Relaxed crystal structures

KCON (R-3c), relaxed in r2SCAN+rVV10:
{"group": "R-3c", "cell": {"a": 12.58, "c": 7.214}, "sites": [["K", "18e", 0.4405, 0, 0.25], ["C", "18e", 0.1062, 0, 0.25], ["O", "18e", 0.2085, 0, 0.25], ["N", "18e", 0.8906, 0, 0.25]]}

KC6F (P-6m2), relaxed in r2SCAN+rVV10:
{"group": "P-6m2", "cell": {"a": 4.254, "c": 6.132}, "sites": [["K", "1b", 0, 0, 0.5], ["F", "1d", "1/3", "2/3", 0.5], ["C", "6l", 0.333, 0.0004, 0]]}

KC8Br (Pmmm), relaxed in r2SCAN+rVV10:
{"group": "Pmmm", "cell": {"a": 4.899, "b": 4.255, "c": 6.945}, "sites": [["Br", "1c", 0, 0, 0.5], ["K", "1h", 0.5, 0.5, 0.5], ["C", "2m", 0, 0.3337, 0], ["C", "2o", 0.5, 0.3328, 0], ["C", "4y", 0.2496, 0.1664, 0]]}

KC8Br (Pmmm), relaxed in r2SCAN:
{"group": "Pmmm", "cell": {"a": 4.902, "b": 4.258, "c": 7.351}, "sites": [["Br", "1c", 0, 0, 0.5], ["K", "1h", 0.5, 0.5, 0.5], ["C", "2m", 0, 0.3336, 0], ["C", "2o", 0.5, 0.333, 0], ["C", "4y", 0.2497, 0.1664, 0]]}

KC8Br (Cmmm), relaxed in r2SCAN+rVV10:
{"group": "Cmmm", "cell": {"a": 4.898, "b": 13.858, "c": 4.256}, "sites": [["Br", "2a", 0, 0, 0], ["K", "2c", 0.5, 0, 0.5], ["C", "8n", 0, 0.2505, 0.3332], ["C", "8m", 0.25, 0.25, 0.1665]]}

KC8Br (P21/m), relaxed in r2SCAN+rVV10:
{"group": "P2_1/m", "cell": {"a": 4.257, "b": 4.904, "c": 13.517, "beta": 93.19}, "sites": [["Br", "2e", 0.229, 0.25, 0.3811], ["K", "2e", 0.7287, 0.75, 0.3795], ["C", "2e", 0.5207, 0.25, 0.1242], ["C", "2e", 0.8537, 0.25, 0.1242], ["C", "2e", 0.5204, 0.75, 0.1246], ["C", "2e", 0.8542, 0.75, 0.1246], ["C", "4f", 0.3538, 0.0002, 0.1244], ["C", "4f", 0.0207, 0.0002, 0.1244]]}
